Relaxed structures from a DFT study of these cases:
- a regular Si-Si bond with added H near the interface of SiO2 on Si(001)
- a regular Si-Si bond near the interface of SiO2 on Si(001)

They can include metastable forms and reference structures, such as a clean host or a free molecule. Learned potentials proposed many of the starting structures, and made any amorphous part.

A periodic cell (H7O86Si166, net moment 1 μB), relaxed in r2SCAN:
259
Lattice="12.1738 0 0 0 12.1738 0 -0.3008 0.1299 29.8115" pbc="T T T"
O 5.863 6.047 0.115
Si 9.394 11.236 0.113
O 3.798 1.368 0.202
Si 2.531 8.953 0.403
O 10.417 10.027 0.425
Si 2.245 0.913 0.526
Si 7.343 6.605 0.648
Si 11.831 7.626 0.611
Si 7.129 10.572 0.613
Si 5.274 1.896 0.695
Si 11.903 3.888 0.722
Si 4.39 5.524 0.671
Si 9.546 3.25 0.847
O 9.94 0.234 1.074
Si 2.328 10.975 1.672
Si 6.112 0.067 1.921
Si 1.106 2.418 1.944
Si 3.512 7.338 1.86
Si 7.192 8.587 1.905
Si 10.918 9.375 1.868
Si 8.403 4.961 1.961
Si 12.12 5.836 1.999
Si 4.8 3.708 2.072
Si 9.664 1.384 2.213
Si 0.504 10.392 3.135
Si 4.171 11.551 3.144
Si 5.334 8.001 3.246
Si 2.905 3.118 3.322
Si 1.76 6.632 3.287
Si 9.045 9.065 3.293
Si 7.803 0.682 3.426
Si 6.646 4.281 3.376
Si 10.224 5.545 3.353
Si 11.572 1.784 3.453
Si 1.11 8.544 4.548
Si 3.538 1.203 4.567
Si 5.997 6.165 4.633
Si 4.743 9.795 4.63
Si 8.443 10.941 4.643
Si 10.864 3.682 4.684
Si 2.366 4.901 4.732
Si 9.642 7.328 4.743
Si 12.115 12.091 4.702
Si 7.198 2.48 4.772
Si 1.765 0.591 6.012
Si 5.329 1.829 6.016
Si 0.509 4.302 6.044
Si 4.207 5.518 6.038
Si 11.506 7.961 6.015
Si 2.92 9.148 5.974
Si 6.595 10.359 6
Si 10.253 11.543 6.034
Si 9.055 3.067 6.071
Si 7.797 6.726 6.055
Si 9.66 1.219 7.387
Si 1.129 2.444 7.361
Si 4.773 3.667 7.383
Si 8.423 4.895 7.413
Si 12.091 6.13 7.392
Si 3.561 7.344 7.376
Si 7.198 8.551 7.404
Si 10.865 9.747 7.415
Si 2.346 10.956 7.384
Si 5.983 12.186 7.372
Si 7.816 0.632 8.732
Si 11.482 1.849 8.74
Si 2.945 3.07 8.735
Si 1.745 6.719 8.748
Si 4.166 11.567 8.744
Si 6.594 4.266 8.761
Si 10.262 5.515 8.751
Si 5.381 7.934 8.767
Si 9.031 9.138 8.773
Si 0.517 10.384 8.759
Si -0.087 0.047 10.118
Si 3.553 1.24 10.091
Si 7.226 2.452 10.116
Si 10.888 3.685 10.108
Si 2.362 4.891 10.112
Si 5.978 6.088 10.135
Si 9.628 7.299 10.139
Si 1.113 8.541 10.097
Si 4.776 9.761 10.118
Si 8.424 10.992 10.103
Si 5.382 1.841 11.449
Si 2.938 9.134 11.446
Si 1.735 0.657 11.484
Si 9.054 3.098 11.472
Si 0.557 4.271 11.476
Si 4.159 5.49 11.523
Si 7.805 6.675 11.514
Si 11.469 7.92 11.466
Si 6.599 10.394 11.468
Si 10.248 11.621 11.461
Si 9.67 1.293 12.83
Si -0.044 6.094 12.82
Si 7.178 8.546 12.796
Si 10.824 9.764 12.776
Si 2.323 10.959 12.774
Si 5.984 12.222 12.837
Si 1.175 2.479 12.899
Si 4.799 3.634 12.856
Si 8.437 4.861 12.926
Si 3.521 7.344 12.859
Si 8.981 9.195 14.129
Si 0.492 10.324 14.101
Si 4.128 11.552 14.143
Si 7.819 0.749 14.172
Si 11.485 1.898 14.225
Si 10.346 5.505 14.201
Si 5.361 7.979 14.174
Si 3.041 3.009 14.295
Si 6.569 4.224 14.29
Si 1.728 6.694 14.261
Si 9.717 7.401 15.448
Si 8.358 11.065 15.446
Si -0.106 12.152 15.436
Si 5.967 6.166 15.5
Si 3.578 1.1 15.643
Si 2.499 4.888 15.614
Si 1.046 8.547 15.572
Si 4.763 9.783 15.563
Si 10.909 3.704 15.658
Si 7.145 2.395 15.766
Si 7.934 6.599 16.66
Si 10.268 11.439 16.733
Si 1.765 0.106 16.834
Si 2.823 9.355 16.841
Si 6.429 10.932 16.789
Si 8.876 3.561 16.924
Si 0.675 4.318 16.936
Si 11.247 8.466 16.902
Si 5.529 1.054 17.012
Si 4.3 5.574 17.034
O 8.28 5.075 17.15
O 10.72 9.959 17.272
O 2.313 10.823 17.349
O 0.384 5.782 17.591
H 4.795 4.35 17.735
H 10.022 0.154 17.9
O 7.838 7.638 17.916
O 1.259 0.773 18.233
O 1.034 3.36 18.213
O 3.065 8.424 18.186
O 6.872 10.171 18.189
O 11.36 7.854 18.415
O 9.202 3.132 18.475
Si 4.143 7.301 18.677
Si 11.715 6.347 18.846
Si 7.024 8.687 18.827
O 10.364 5.489 19.002
O 5.535 8.079 18.989
Si 1.581 2.107 19.072
Si 4.609 1.366 19.217
O 3.194 2.204 19.257
Si 9.665 4.179 19.634
O 4.338 12.042 19.826
O 5.625 2.165 20.201
O 0.446 6.306 20.166
O 3.721 6.715 20.158
O 7.842 8.832 20.21
O 0.794 2.006 20.486
O 10.773 3.447 20.518
O 8.427 4.689 20.513
H 2.145 11.027 20.61
O 6.082 5.74 20.844
O 8.012 1.501 21.066
H 2.397 7.972 21.117
O 8.721 11.172 21.127
Si 3.475 11.412 21.074
O 10.598 0.899 21.156
Si 11.54 2.227 21.215
Si 4.707 6.37 21.421
Si 6.561 2.048 21.514
Si 8.137 9.719 21.53
Si 7.274 4.947 21.591
Si 9.112 0.468 21.651
Si 0.543 6.904 21.66
O 4.224 10.122 21.7
O 1.708 8.015 21.787
O 11.305 7.585 22.035
O 3.36 0.371 22.229
O 6.734 3.526 22.151
O 5.06 7.721 22.221
O 6.744 9.831 22.329
O 4.005 5.264 22.363
O 9.23 9.053 22.497
O 5.883 1.075 22.629
O 0.788 5.636 22.636
Si 5.253 9.278 22.604
O 11.756 2.682 22.753
O 7.742 5.842 22.863
Si 4.366 1.149 23.221
O 3.936 2.7 23.185
Si 10.414 8.237 23.199
O 9.012 0.565 23.268
O 9.941 4.597 23.27
Si 3.885 4.241 23.613
Si 10.982 3.531 23.896
Si 8.943 5.684 23.94
O 9.738 7.079 24.122
O 11.365 9.158 24.146
Si 1.083 5.3 24.181
O 5.013 9.445 24.205
O 2.453 4.478 24.313
O 11.306 0.292 24.419
Si 9.838 0.947 24.595
O 4.296 0.473 24.699
O 5.039 4.526 24.719
O 10.078 2.535 24.792
O -0.099 4.348 24.769
O 1.74 12.072 24.915
O 1.174 6.686 24.994
O 4.865 7.069 25.175
O 8.426 5.186 25.387
Si 5.501 8.528 25.455
O 7.132 8.501 25.548
Si 0.257 12.235 25.544
Si 11.271 9.451 25.745
Si 3.117 0.125 25.756
O 9.062 0.406 25.886
Si 4.953 5.632 25.9
O 9.673 9.497 25.993
O -0.185 10.826 26.23
Si 1.201 7.409 26.437
O 0.333 1.377 26.52
O 2.415 8.472 26.482
O -0.159 8.277 26.585
Si 8.187 9.211 26.563
O 2.931 1.401 26.748
O 3.315 11.005 26.701
Si 7.714 4.98 26.826
O 3.664 5.298 26.797
O 6.271 5.698 26.819
H 10.271 6.862 26.771
O 4.924 9.036 26.887
O 7.545 10.656 26.903
O 7.392 3.432 27.125
Si 8.314 12.049 27.198
Si 3.408 9.489 27.251
Si 1.567 1.948 27.445
O 1.741 3.567 27.588
O 1.355 6.229 27.557
O 7.243 0.94 27.757
Si 2.442 5.028 27.809
O 8.423 8.248 27.849
O 8.624 5.613 28.025
Si 9.495 7.011 27.988
Si 7.254 2.43 28.382
O 9.384 11.777 28.378
O 3.087 9.389 28.839
O 1.255 1.225 28.865
H -0.151 4.278 29.133
O 5.872 2.559 29.228
H 6.049 10.485 29.178
O 8.542 2.724 29.311
O 3.059 5.155 29.301
O 10.473 7.278 29.25
O 0.753 8.435 29.805

A periodic cell (H7O86Si166, charge -1), relaxed in r2SCAN:
259
Lattice="12.1738 0 0 0 12.1738 0 -0.3008 0.1299 29.8115" pbc="T T T"
O 1.051 8.401 0.004
O 5.91 6.109 0.092
Si 9.409 11.3 0.103
O 3.842 1.406 0.211
Si 2.537 8.995 0.43
Si 2.295 0.943 0.559
Si 7.436 6.626 0.603
Si 11.778 7.779 0.576
O 10.565 10.315 0.619
Si 7.172 10.564 0.631
Si 5.331 1.929 0.688
Si 11.937 3.961 0.748
Si 4.459 5.555 0.651
O 9.737 0.508 0.849
Si 9.574 3.473 0.863
Si 2.372 11.011 1.717
Si 3.534 7.356 1.849
Si 6.16 0.088 1.917
Si 1.146 2.469 1.944
Si 12.09 5.948 1.942
Si 7.241 8.581 1.913
Si 10.981 9.476 1.971
Si 9.627 1.516 2.135
Si 4.85 3.741 2.073
Si 8.368 5.046 2.058
Si 5.365 8.019 3.242
Si 0.576 10.43 3.217
Si 4.225 11.581 3.159
Si 2.947 3.146 3.318
Si 1.757 6.668 3.256
Si 9.071 9.1 3.323
Si 7.846 0.717 3.421
Si 11.574 1.787 3.389
Si 6.652 4.297 3.437
Si 10.249 5.587 3.36
Si 3.575 1.234 4.573
Si 1.16 8.559 4.577
Si 4.782 9.81 4.633
Si 10.891 3.694 4.653
Si 2.376 4.935 4.709
Si 6.002 6.192 4.657
Si 8.47 10.977 4.652
Si -0.033 12.149 4.716
Si 7.22 2.486 4.795
Si 9.677 7.359 4.762
Si 1.796 0.631 6.017
Si 5.354 1.844 6.034
Si 0.529 4.313 6.028
Si 4.206 5.548 6.042
Si 11.539 7.986 6.03
Si 2.964 9.169 5.99
Si 6.626 10.383 6.007
Si 10.283 11.572 6.041
Si 9.09 3.088 6.064
Si 7.823 6.749 6.06
Si 9.688 1.245 7.391
Si 1.159 2.474 7.367
Si 4.79 3.692 7.382
Si 8.449 4.912 7.409
Si -0.058 6.14 7.387
Si 3.585 7.365 7.394
Si 7.226 8.572 7.41
Si 10.896 9.774 7.422
Si 2.371 10.984 7.382
Si 6.005 12.2 7.383
Si 7.843 0.649 8.733
Si 11.511 1.868 8.742
Si 2.972 3.091 8.742
Si 10.287 5.529 8.749
Si 4.188 11.582 8.75
Si 6.618 4.283 8.755
Si 1.765 6.734 8.751
Si 5.411 7.948 8.773
Si 9.06 9.157 8.775
Si 0.547 10.406 8.761
Si -0.061 0.064 10.12
Si 3.577 1.255 10.092
Si 7.246 2.468 10.113
Si 10.912 3.7 10.108
Si 2.386 4.909 10.116
Si 6.005 6.101 10.136
Si 9.653 7.313 10.136
Si 1.135 8.557 10.095
Si 4.797 9.773 10.12
Si 8.449 11.008 10.104
Si 5.406 1.852 11.448
Si 2.961 9.142 11.448
Si 1.762 0.667 11.484
Si 9.075 3.109 11.468
Si 0.581 4.283 11.476
Si 4.185 5.502 11.523
Si 7.831 6.685 11.512
Si 11.492 7.934 11.461
Si 6.622 10.403 11.465
Si 10.273 11.633 11.46
Si 9.69 1.303 12.826
Si -0.02 6.109 12.813
Si 7.2 8.554 12.793
Si 10.842 9.771 12.773
Si 2.344 10.965 12.774
Si 6.005 12.228 12.832
Si 1.202 2.488 12.895
Si 4.819 3.643 12.853
Si 8.459 4.869 12.924
Si 3.545 7.351 12.861
Si 9.001 9.199 14.127
Si 0.511 10.326 14.095
Si 4.151 11.556 14.14
Si 7.839 0.747 14.165
Si 11.511 1.905 14.212
Si 10.37 5.517 14.19
Si 5.387 7.979 14.175
Si 3.064 3.015 14.294
Si 6.589 4.226 14.286
Si 1.749 6.699 14.258
Si 9.729 7.401 15.446
Si 8.38 11.066 15.445
Si -0.092 12.155 15.423
Si 5.986 6.162 15.502
Si 3.6 1.103 15.64
Si 10.944 3.716 15.635
Si 2.516 4.893 15.611
Si 1.06 8.547 15.568
Si 4.785 9.783 15.56
Si 7.16 2.388 15.754
Si 7.955 6.58 16.663
Si 10.291 11.438 16.731
Si 1.779 0.107 16.816
Si 2.839 9.358 16.828
Si 6.454 10.921 16.79
Si 8.911 3.544 16.877
Si 0.698 4.323 16.94
Si 11.259 8.46 16.898
Si 5.549 1.041 17.013
Si 4.313 5.576 17.032
O 8.311 5.052 17.139
O 10.746 9.958 17.269
O 2.332 10.827 17.334
O 0.42 5.779 17.617
H 4.8 4.351 17.737
H 10.048 0.15 17.901
O 7.85 7.606 17.928
O 1.252 0.761 18.214
O 1.06 3.349 18.205
O 3.073 8.431 18.174
O 6.904 10.148 18.184
O 9.281 3.076 18.404
O 11.35 7.837 18.407
Si 4.143 7.305 18.67
Si 7.037 8.665 18.83
Si 11.72 6.338 18.855
O 10.385 5.453 18.99
O 5.54 8.076 18.98
Si 1.586 2.085 19.062
Si 4.615 1.322 19.216
O 3.198 2.159 19.256
Si 9.676 4.129 19.582
O 4.351 11.991 19.813
O 3.699 6.729 20.146
O 5.624 2.123 20.201
O 0.419 6.324 20.193
O 7.847 8.795 20.218
O 8.361 4.604 20.359
O 0.784 1.984 20.465
O 10.748 3.41 20.517
H 2.15 10.985 20.577
O 6.027 5.683 20.765
O 10.594 0.86 21.132
O 8.002 1.447 21.067
H 2.4 7.946 21.118
O 8.736 11.123 21.122
Si 3.475 11.366 21.059
Si 11.531 2.19 21.201
Si 4.69 6.344 21.397
Si 6.561 2.017 21.517
Si 7.257 4.911 21.474
Si 8.127 9.684 21.543
Si 9.115 0.423 21.647
Si 0.524 6.935 21.685
O 4.199 10.075 21.712
O 1.709 8.027 21.784
O 6.746 3.51 22.113
O 11.304 7.647 22.061
O 3.352 0.343 22.192
O 5.084 7.681 22.201
O 3.972 5.242 22.33
O 6.716 9.83 22.303
O 9.179 9.013 22.544
O 5.869 1.063 22.639
Si 5.247 9.24 22.61
O 11.766 2.627 22.739
O 0.753 5.667 22.66
O 7.803 5.866 22.658
O 3.904 2.676 23.137
Si 4.337 1.128 23.201
O 9.941 4.525 23.174
Si 10.374 8.207 23.248
O 9.025 0.518 23.258
Si 3.848 4.215 23.581
Si 8.92 5.617 23.808
Si 10.969 3.485 23.864
O 9.728 6.984 24.099
Si 1.053 5.282 24.194
O 5.023 9.394 24.21
O 2.412 4.436 24.271
O 11.268 9.113 24.25
O 11.281 0.211 24.478
Si 9.825 0.897 24.605
O 4.235 0.444 24.67
O -0.136 4.32 24.747
O 5.003 4.494 24.678
O 10.074 2.488 24.765
O 1.684 11.979 24.955
O 8.245 5.032 25.132
O 1.177 6.635 25.05
O 4.809 7.03 25.155
Si 5.473 8.472 25.481
Si 0.211 12.127 25.618
O 7.087 8.444 25.651
Si 3.078 12.257 25.749
O 9.013 0.37 25.872
Si 4.924 5.59 25.875
Si 11.168 9.34 25.868
O 9.588 9.377 26.145
O -0.241 10.718 26.307
Si 1.135 7.348 26.503
O 0.308 1.282 26.582
O 11.887 8.104 26.637
O 2.288 8.483 26.557
O 2.904 1.371 26.724
Si 7.737 5.027 26.669
Si 8.097 9.145 26.744
O 3.316 10.978 26.698
O 3.638 5.228 26.768
O 6.251 5.668 26.768
O 4.843 8.963 26.893
O 7.478 10.656 26.925
O 7.46 3.487 27.102
Si 8.309 12.014 27.213
Si 3.353 9.467 27.271
Si 1.555 1.895 27.468
O 8.786 5.87 27.53
O 1.738 3.516 27.622
O 1.362 6.174 27.613
O 7.377 0.998 27.844
Si 2.456 4.976 27.831
O 8.209 8.29 28.083
O 9.417 11.646 28.332
Si 7.334 2.525 28.391
Si 8.93 6.903 28.847
O 1.295 1.175 28.896
O 3.09 9.428 28.868
H -0.142 4.301 29.145
O 5.926 2.597 29.221
O 10.384 7.716 29.194
H 6.066 10.487 29.21
O 8.572 2.978 29.316
O 3.132 5.128 29.296
H 9.515 5.645 29.708

A periodic cell (H7O86Si166, net moment 1 μB), relaxed in r2SCAN:
259
Lattice="12.1738 0 0 0 12.1738 0 -0.3008 0.1299 29.8115" pbc="T T T"
O 5.993 6.069 0.103
Si 9.386 11.304 0.131
O 3.803 1.377 0.21
Si 2.484 8.945 0.404
O 10.435 10.115 0.448
Si 2.263 0.904 0.551
Si 9.582 3.448 0.631
Si 4.503 5.551 0.633
Si 11.747 7.682 0.617
Si 7.149 10.592 0.642
Si 5.279 1.928 0.664
Si 7.488 6.592 0.68
Si 12.033 3.854 0.788
O 9.997 0.307 1.067
Si 2.34 10.973 1.683
Si 3.538 7.338 1.821
Si 6.13 0.108 1.909
Si 7.229 8.59 1.918
Si 10.924 9.449 1.893
Si 1.201 2.412 2.01
Si 12.117 5.866 1.971
Si 4.849 3.737 2.063
Si 8.42 4.932 2.064
Si 9.718 1.457 2.189
Si 4.195 11.578 3.142
Si 5.348 8.02 3.23
Si 0.522 10.429 3.154
Si 1.776 6.653 3.255
Si 9.061 9.116 3.313
Si 7.83 0.746 3.396
Si 2.981 3.147 3.351
Si 6.65 4.286 3.429
Si 10.261 5.567 3.373
Si 11.613 1.837 3.459
Si 1.14 8.565 4.539
Si 3.578 1.222 4.582
Si 6.008 6.196 4.641
Si 4.773 9.817 4.619
Si 8.466 10.999 4.638
Si 10.897 3.715 4.706
Si 2.384 4.937 4.726
Si 9.673 7.365 4.744
Si 12.124 12.128 4.709
Si 7.221 2.491 4.801
Si 1.786 0.625 6.01
Si 5.357 1.837 6.039
Si 4.219 5.549 6.042
Si 7.824 6.752 6.049
Si 11.538 7.986 6.016
Si 2.948 9.173 5.965
Si 6.619 10.393 5.992
Si 10.271 11.573 6.042
Si 9.084 3.089 6.082
Si 0.543 4.327 6.056
Si 9.685 1.243 7.399
Si 1.157 2.469 7.369
Si 4.793 3.691 7.382
Si 8.445 4.922 7.412
Si -0.056 6.156 7.395
Si 3.583 7.374 7.378
Si 7.226 8.58 7.396
Si 10.891 9.77 7.413
Si 2.367 10.98 7.375
Si 6.007 12.199 7.388
Si 7.841 0.649 8.739
Si 11.509 1.87 8.746
Si 2.972 3.091 8.74
Si 10.286 5.536 8.75
Si 4.184 11.584 8.746
Si 6.616 4.288 8.758
Si 1.77 6.744 8.75
Si 5.408 7.959 8.761
Si 9.057 9.158 8.77
Si 0.543 10.407 8.755
Si -0.061 0.064 10.119
Si 3.576 1.257 10.092
Si 7.247 2.472 10.114
Si 10.91 3.705 10.108
Si 2.386 4.912 10.111
Si 6.001 6.11 10.13
Si 9.649 7.318 10.136
Si 1.136 8.563 10.095
Si 4.797 9.778 10.117
Si 8.451 11.008 10.105
Si 5.405 1.856 11.448
Si 2.961 9.148 11.446
Si 1.761 0.671 11.484
Si 9.075 3.114 11.469
Si 0.581 4.288 11.474
Si 4.184 5.508 11.519
Si 7.828 6.69 11.51
Si 11.491 7.937 11.459
Si 6.622 10.407 11.464
Si 10.274 11.636 11.46
Si 6.008 0.06 12.832
Si 9.691 1.308 12.825
Si -0.022 6.112 12.813
Si 7.198 8.559 12.792
Si 10.844 9.775 12.773
Si 2.346 10.971 12.773
Si 1.2 2.494 12.894
Si 4.819 3.649 12.851
Si 8.457 4.874 12.923
Si 3.543 7.357 12.858
Si 9.001 9.205 14.124
Si 0.512 10.331 14.094
Si 4.153 11.561 14.139
Si 7.84 0.755 14.166
Si 11.509 1.912 14.214
Si 10.368 5.52 14.191
Si 5.385 7.986 14.171
Si 3.063 3.021 14.291
Si 6.589 4.232 14.285
Si 1.748 6.705 14.256
Si 9.73 7.409 15.442
Si 8.38 11.072 15.443
Si -0.089 12.161 15.42
Si 5.986 6.17 15.498
Si 3.602 1.11 15.636
Si 10.938 3.72 15.643
Si 2.515 4.899 15.609
Si 1.062 8.553 15.567
Si 4.786 9.789 15.558
Si 7.161 2.397 15.756
Si 7.954 6.594 16.659
Si 10.292 11.448 16.727
Si 1.783 0.112 16.811
Si 2.841 9.362 16.828
Si 6.455 10.929 16.789
Si 8.904 3.557 16.892
Si 0.697 4.33 16.94
Si 11.26 8.47 16.896
Si 5.549 1.048 17.01
Si 4.315 5.581 17.027
O 8.306 5.068 17.139
O 10.746 9.968 17.265
O 2.335 10.832 17.331
O 0.414 5.787 17.613
H 4.804 4.356 17.73
H 10.048 0.163 17.894
O 7.854 7.624 17.921
O 1.26 0.771 18.207
O 1.061 3.359 18.204
O 3.077 8.434 18.174
O 6.902 10.161 18.185
O 9.252 3.103 18.43
O 11.353 7.851 18.405
Si 4.149 7.308 18.667
Si 7.038 8.677 18.826
Si 11.72 6.351 18.852
O 10.38 5.473 18.996
O 5.544 8.081 18.977
Si 1.593 2.094 19.056
Si 4.618 1.333 19.214
O 3.205 2.174 19.249
Si 9.68 4.151 19.601
O 4.347 12.006 19.818
O 3.715 6.726 20.144
O 5.628 2.129 20.201
O 0.425 6.339 20.188
O 7.844 8.806 20.218
O 8.399 4.633 20.431
O 0.797 1.983 20.461
O 10.772 3.422 20.506
H 2.15 10.985 20.581
O 6.06 5.704 20.794
O 10.599 0.874 21.134
O 8.005 1.456 21.075
H 2.4 7.98 21.122
O 8.741 11.132 21.126
Si 3.474 11.372 21.059
Si 11.545 2.199 21.191
Si 4.703 6.351 21.397
Si 6.559 2.019 21.518
Si 7.267 4.916 21.523
Si 8.132 9.692 21.541
Si 9.122 0.432 21.645
Si 0.538 6.935 21.682
O 4.211 10.083 21.704
O 1.715 8.033 21.797
O 6.738 3.507 22.127
O 11.315 7.632 22.081
O 3.348 0.334 22.209
O 5.082 7.689 22.209
O 3.991 5.242 22.327
O 6.729 9.829 22.319
O 9.19 9.016 22.537
O 5.866 1.063 22.64
O 0.779 5.66 22.647
Si 5.252 9.248 22.605
O 11.784 2.646 22.727
O 7.774 5.838 22.755
O 3.894 2.674 23.14
Si 4.337 1.127 23.206
O 9.964 4.56 23.193
Si 10.38 8.214 23.248
O 9.037 0.522 23.261
Si 3.864 4.215 23.572
Si 10.997 3.505 23.853
Si 8.941 5.627 23.858
O 9.723 7.013 24.126
Si 1.073 5.291 24.184
O 5.021 9.405 24.21
O 2.444 4.469 24.287
O 11.268 9.132 24.251
O 11.311 0.228 24.456
Si 9.859 0.922 24.584
O 4.245 0.46 24.686
O 10.097 2.511 24.749
O -0.104 4.321 24.745
O 5.032 4.479 24.669
O 1.151 6.651 25.038
O 1.703 11.979 24.973
O 4.846 7.02 25.135
O 8.349 5.048 25.238
Si 5.462 8.476 25.469
Si 0.225 12.146 25.611
O 7.085 8.458 25.659
Si 3.094 12.264 25.767
O 9.082 0.424 25.885
Si 4.942 5.58 25.853
Si 11.179 9.364 25.861
O 9.594 9.403 26.156
O -0.245 10.743 26.31
Si 1.128 7.36 26.488
O 2.276 8.502 26.509
O 0.316 1.306 26.571
Si 7.777 5.097 26.744
O 3.654 5.242 26.745
O 11.879 8.125 26.652
Si 8.072 9.272 26.666
O 3.338 10.982 26.714
O 2.91 1.366 26.758
O 6.26 5.644 26.768
O 7.45 10.762 26.797
O 4.832 8.941 26.891
Si 8.245 12.121 27.159
Si 3.34 9.462 27.255
O 7.649 3.616 27.364
Si 1.555 1.912 27.47
O 7.187 1.066 27.625
O 1.756 3.533 27.616
O 8.742 6.072 27.6
O 1.382 6.193 27.603
Si 2.477 4.992 27.812
O 8.144 8.572 28.122
Si 7.243 2.472 28.42
O 9.267 11.828 28.381
Si 8.745 7.202 28.784
O 3.038 9.385 28.846
O 1.248 1.213 28.904
O 5.794 2.615 29.151
H -0.028 4.233 29.197
H 6.088 10.531 29.19
O 3.18 5.146 29.267
O 10.283 7.453 29.303
H 9.479 4.625 29.374
O 8.391 2.462 29.556
O 0.69 8.456 29.805
